Relaxed point defects in PtGe2 (Pnnm)

Each is one defect in a periodic cell, named by the atoms that it adds and removes. Nearby atoms may have rearranged, and its site needn't be the most stable one. Unless it was free, the lattice is the bulk crystal's, which may come from another functional.

Pd in place of one Pt atom (Ge32PdPt15), relaxed in r2SCAN:
48
Lattice="-5.7629 -6.2267 5.9234 5.7629 -6.2267 5.9234 5.7629 6.2267 5.9234" pbc="T T T"
Pd 0 0 0
Ge -0.967 -2.319 2.951
Pt 0 0 2.958
Pt -2.874 -3.109 4.441
Pt 2.876 -3.114 4.442
Ge 1.907 -0.788 4.437
Ge 3.849 0.788 4.441
Pt 0 -6.227 5.923
Ge 0.969 -3.903 5.923
Ge -0.967 -2.322 5.923
Ge 4.787 -2.328 5.923
Pt 0 0 5.923
Pt 5.763 0 5.923
Ge 4.782 3.893 5.923
Ge -3.85 -7.012 7.393
Ge 1.91 -7.017 7.404
Ge -1.91 -5.436 7.404
Ge 3.85 -5.441 7.393
Pt -2.874 -3.109 7.406
Pt 2.876 -3.114 7.405
Ge 1.907 -0.788 7.41
Ge 3.849 0.788 7.406
Ge -0.97 -8.549 8.889
Pt 0 -6.227 8.889
Ge 0.97 -3.904 8.889
Ge 6.729 -3.907 8.874
Ge -0.967 -2.319 8.896
Ge 4.793 -2.322 8.881
Pt 0 0 8.889
Pt 5.763 0 8.881
Ge 6.733 2.322 8.881
Ge 1.914 -7.014 10.364
Ge 3.856 -5.438 10.36
Pt 2.887 -3.113 10.366
Pt 8.637 -3.118 10.365
Ge 1.913 -0.785 10.377
Ge 7.673 -0.79 10.366
Ge 3.853 0.79 10.366
Ge 9.613 0.785 10.377
Ge 0.981 -10.12 11.847
Ge 0.976 -3.898 11.847
Ge 6.73 -3.904 11.847
Ge 4.794 -2.323 11.847
Ge 1.914 -7.014 13.33
Ge 3.856 -5.438 13.334
Pt 2.887 -3.113 13.328
Pt 8.637 -3.118 13.329
Ge 6.729 -3.907 14.819

Pd in place of one Ge atom (Ge31PdPt16), relaxed in r2SCAN:
48
Lattice="-5.7629 -6.2267 5.9234 5.7629 -6.2267 5.9234 5.7629 6.2267 5.9234" pbc="T T T"
Ge -0.924 -2.322 2.9
Pt 0.021 0.001 2.869
Pt 2.866 -3.12 4.443
Pt -2.75 -3.037 4.359
Ge 1.889 -0.792 4.427
Ge 3.831 0.776 4.44
Pt 0.008 -6.217 5.925
Ge 0.968 -3.895 5.925
Ge -0.961 -2.316 5.925
Ge 4.784 -2.308 5.926
Pt 0.008 0.006 5.923
Ge 4.753 3.83 5.925
Pt 5.669 6.119 5.927
Ge -3.812 -6.994 7.372
Ge 1.878 -7.041 7.42
Ge 3.814 -5.464 7.402
Ge -1.886 -5.39 7.399
Pt 2.865 -3.12 7.407
Ge 1.887 -0.792 7.423
Ge 3.83 0.775 7.411
Pt -2.75 -3.037 7.491
Ge 6.716 -3.893 8.686
Ge -0.962 -8.54 8.892
Pt 0.001 -6.226 8.923
Ge 0.988 -3.92 8.907
Ge 4.801 -2.314 8.883
Pt 5.764 0.001 8.852
Ge 6.751 2.306 8.867
Ge -0.925 -2.322 8.95
Pt 0.02 0.001 8.983
Ge 3.9 -5.428 10.344
Ge 1.946 -6.997 10.363
Pt 2.913 -3.104 10.359
Pt 8.588 -3.143 10.373
Ge 1.951 -0.766 10.402
Ge 7.641 -0.814 10.354
Ge 3.876 0.837 10.375
Ge 9.578 0.763 10.373
Pd 0.891 -10.049 11.848
Pt 0.015 -6.21 11.849
Ge 1.01 -3.899 11.849
Ge 6.713 -3.91 11.848
Ge 4.806 -2.315 11.849
Ge 1.946 -6.997 13.335
Pt 2.913 -3.105 13.339
Pt 8.587 -3.143 13.324
Ge 3.902 -5.429 13.353
Ge 6.716 -3.893 15.011
